Relaxed structures: Pt(111) on TeO2(100) (paratellurite structure)

The metal film is strained to fit the substrate, and the learned potential PET-MAD placed it. DFT then relaxed the substrate's upper half and the film's two nearest planes, with the rest of the film rigid.

The substrate's slab alone (48 O and 24 Te atoms), relaxed in r2SCAN+rVV10:
72
Lattice="4.7876 0 0 0 22.8901 0 0 0 28.9843" pbc="T T F"
Te 2.268 5.615 5.5
Te 2.268 13.245 5.5
Te 2.268 20.875 5.5
O 0.797 4.493 5.656
O 0.797 12.123 5.656
O 0.797 19.753 5.656
O 1.636 7.189 6.24
O 1.636 14.819 6.24
O 1.636 22.449 6.24
O 4.025 2.267 6.436
O 4.025 9.897 6.436
O 4.025 17.527 6.436
O 3.284 5.097 7.035
O 3.284 12.727 7.035
O 3.284 20.357 7.035
Te 4.62 3.647 7.432
Te 4.62 11.277 7.432
Te 4.62 18.907 7.432
Te 0.097 0.07 7.74
Te 0.097 7.699 7.74
Te 0.097 15.33 7.74
O 1.249 1.454 8.291
O 1.249 9.084 8.291
O 1.249 16.714 8.291
O 0.726 6.246 8.774
O 0.726 13.876 8.774
O 0.726 21.506 8.774
O 3.131 3.333 8.88
O 3.131 10.963 8.88
O 3.131 18.593 8.88
O 3.635 0.489 9.389
O 3.635 8.119 9.389
O 3.635 15.749 9.389
Te 2.509 1.908 9.929
Te 2.509 9.537 9.929
Te 2.509 17.168 9.929
Te 2.246 5.705 10.106
Te 2.248 13.338 10.104
Te 2.246 20.966 10.107
O 1.073 4.322 10.661
O 1.078 11.955 10.665
O 1.069 19.584 10.66
O 1.651 7.148 11.156
O 1.657 14.783 11.156
O 1.655 22.41 11.159
O 4.039 2.421 11.308
O 4.04 10.054 11.306
O 4.042 17.677 11.303
O 3.47 5.244 11.78
O 3.478 12.879 11.775
O 3.465 20.495 11.783
Te 4.66 3.898 12.329
Te 4.663 11.53 12.33
Te 4.661 19.153 12.327
Te 0.154 7.462 12.594
Te 0.14 15.08 12.582
Te 0.15 22.716 12.594
O 1.478 1.272 13.01
O 1.499 8.892 13.007
O 1.457 16.533 13.015
O 0.725 6.062 13.578
O 0.73 13.682 13.561
O 0.735 21.323 13.579
O 3.13 3.351 13.843
O 3.117 10.995 13.836
O 3.138 18.59 13.843
O 3.965 0.642 14.367
O 3.986 8.303 14.372
O 3.942 15.866 14.363
Te 2.498 1.765 14.549
Te 2.504 9.405 14.547
Te 2.491 17.011 14.55

The substrate's slab alone (48 O and 24 Te atoms), relaxed in r2SCAN+rVV10:
72
Lattice="4.7876 0 0 0 22.8901 0 0 0 28.9843" pbc="T T F"
Te 2.268 5.615 5.5
Te 2.268 13.245 5.5
Te 2.268 20.875 5.5
O 0.797 4.493 5.656
O 0.797 12.123 5.656
O 0.797 19.753 5.656
O 1.636 7.189 6.24
O 1.636 14.819 6.24
O 1.636 22.449 6.24
O 4.025 2.267 6.436
O 4.025 9.897 6.436
O 4.025 17.527 6.436
O 3.284 5.097 7.035
O 3.284 12.727 7.035
O 3.284 20.357 7.035
Te 4.62 3.647 7.432
Te 4.62 11.277 7.432
Te 4.62 18.907 7.432
Te 0.097 0.07 7.74
Te 0.097 7.699 7.74
Te 0.097 15.33 7.74
O 1.249 1.454 8.291
O 1.249 9.084 8.291
O 1.249 16.714 8.291
O 0.726 6.246 8.774
O 0.726 13.876 8.774
O 0.726 21.506 8.774
O 3.131 3.333 8.88
O 3.131 10.963 8.88
O 3.131 18.593 8.88
O 3.635 0.489 9.389
O 3.635 8.119 9.389
O 3.635 15.749 9.389
Te 2.509 1.908 9.929
Te 2.509 9.537 9.929
Te 2.509 17.168 9.929
Te 2.246 5.705 10.098
Te 2.246 13.335 10.098
Te 2.246 20.965 10.098
O 1.061 4.333 10.658
O 1.061 11.963 10.658
O 1.061 19.593 10.658
O 1.658 7.153 11.144
O 1.658 14.783 11.144
O 1.658 22.413 11.144
O 4.035 2.427 11.313
O 4.035 10.057 11.313
O 4.035 17.687 11.313
O 3.458 5.248 11.778
O 3.458 12.878 11.778
O 3.458 20.508 11.778
Te 4.656 3.91 12.329
Te 4.656 11.54 12.329
Te 4.656 19.17 12.329
Te 0.165 7.468 12.583
Te 0.165 15.098 12.583
Te 0.165 22.728 12.583
O 1.526 1.253 12.998
O 1.526 8.883 12.998
O 1.526 16.513 12.998
O 0.724 6.052 13.555
O 0.724 13.682 13.555
O 0.724 21.312 13.555
O 3.121 3.372 13.848
O 3.121 11.002 13.848
O 3.121 18.632 13.848
O 4.015 0.683 14.364
O 4.015 8.313 14.364
O 4.015 15.943 14.364
Te 2.518 1.77 14.545
Te 2.518 9.4 14.545
Te 2.518 17.03 14.545

The strained film alone (64 Pt atoms), relaxed in r2SCAN+rVV10:
64
Lattice="4.7876 0 0 0 22.8901 0 0 0 28.9843" pbc="T T F"
Pt 0.805 0.943 16.791
Pt 3.198 2.373 16.791
Pt 0.805 3.804 16.791
Pt 3.198 5.235 16.791
Pt 0.805 6.665 16.791
Pt 3.198 8.096 16.791
Pt 0.805 9.527 16.791
Pt 3.198 10.957 16.791
Pt 0.805 12.388 16.791
Pt 3.198 13.818 16.791
Pt 0.805 15.249 16.791
Pt 3.198 16.68 16.791
Pt 0.805 18.11 16.791
Pt 3.198 19.541 16.791
Pt 0.805 20.971 16.791
Pt 3.198 22.402 16.791
Pt 2.476 0.946 19.018
Pt 0.082 2.377 19.018
Pt 2.476 3.807 19.018
Pt 0.082 5.238 19.018
Pt 2.476 6.669 19.018
Pt 0.082 8.099 19.018
Pt 2.476 9.53 19.018
Pt 0.082 10.96 19.018
Pt 2.476 12.391 19.018
Pt 0.082 13.822 19.018
Pt 2.476 15.252 19.018
Pt 0.082 16.683 19.018
Pt 2.476 18.113 19.018
Pt 0.082 19.544 19.018
Pt 2.476 20.975 19.018
Pt 0.082 22.405 19.018
Pt 4.133 0.949 21.207
Pt 1.739 2.38 21.207
Pt 4.133 3.81 21.207
Pt 1.739 5.241 21.207
Pt 4.133 6.672 21.207
Pt 1.739 8.102 21.207
Pt 4.133 9.533 21.207
Pt 1.739 10.964 21.207
Pt 4.133 12.394 21.207
Pt 1.739 13.825 21.207
Pt 4.133 15.255 21.207
Pt 1.739 16.686 21.207
Pt 4.133 18.117 21.207
Pt 1.739 19.547 21.207
Pt 4.133 20.978 21.207
Pt 1.739 22.409 21.207
Pt 0.941 0.949 23.474
Pt 3.335 2.38 23.474
Pt 0.941 3.81 23.474
Pt 3.335 5.241 23.474
Pt 0.941 6.672 23.474
Pt 3.335 8.102 23.474
Pt 0.941 9.533 23.474
Pt 3.335 10.963 23.474
Pt 0.941 12.394 23.474
Pt 3.335 13.825 23.474
Pt 0.941 15.255 23.474
Pt 3.335 16.686 23.474
Pt 0.941 18.117 23.474
Pt 3.335 19.547 23.474
Pt 0.941 20.978 23.474
Pt 3.335 22.409 23.474
